Cs4K4Te3Se (I4mm)

Cs4K4Te3Se was derived from CsTlSe (P4/nmm; itself a constructed crystal) by replacing Tl by K, then replacing 75% of the Se by Te in an ordered pattern.

Method
r2SCAN: meta-GGA DFT (VASP), gave the structure
G0W0@r2SCAN: many-body GW (VASP), at the r2SCAN geometry
PBEsol: plane-wave DFT (GPAW), relaxed for itself

Computing times, on virtual CPUs of a shared Intel Xeon server
Method | k-points | One run
r2SCAN (VASP) | 4×4×4 | not given
PBEsol (GPAW) | 4×4×4 | 3.8 min on 4 CPUs
HSE06 (VASP) | 2×2×2 | not given
G0W0@r2SCAN (VASP) | 2×2×2 | not given
evGW0@r2SCAN (VASP) | 1×1×1 | not given
One run is the wall time to compute the 12-atom cell from scratch, at fixed geometry with those k-points, plus any analysis of its bands, orbitals and charges, which differs between methods. Semilocal runs correct the energies, forces and stresses of HSE06 (VASP) for a coarse k-mesh, and a single run's time leaves them out.

The G0W0@r2SCAN gap is rough, as its basis and k-mesh aren't fully converged. Spin-orbit coupling is left out of the properties listed below, though the crystal holds Te.

Structure
data_Cs4K4Te3Se
_symmetry_space_group_name_H-M 'I4mm'
_symmetry_Int_Tables_number 107
_cell_length_a 7.819
_cell_length_b 7.819
_cell_length_c 18.047
_cell_angle_alpha 90
_cell_angle_beta 90
_cell_angle_gamma 90
loop_
_atom_site_label
_atom_site_fract_x
_atom_site_fract_y
_atom_site_fract_z
Te1 0 0.5 0.1363
Te2 0 0 0.3664
Se1 0 0 0.8577
Cs1 0 0.5 0.4265
Cs2 0 0 0.5752
Cs3 0 0 0.0625
K1 0.2548 0.2548 0.2531

Properties
Property | r2SCAN | G0W0@r2SCAN | PBEsol
Band gap (eV) | 2.47 | 3.56 | 1.98
Formation energy (eV/atom) | −1.252 | n/a | −1.033
Volume per atom (Å³) | 45.97 | n/a | 43.64
Bulk modulus (GPa) | 14 | n/a | 14

In r2SCAN the gap is direct in this ordered cell; the valence edge is mainly Te p; the conduction edge is mainly Te s and Cs s. The self-consistent evGW0@r2SCAN in the program VASP gives a band gap of 3.29 eV.

Stability
At 0 K, PBEsol finds no imaginary vibration at the zone centre. Its r2SCAN energy of mixing from CsKSe and CsKTe in the P4/nmm structure is +6 meV/atom.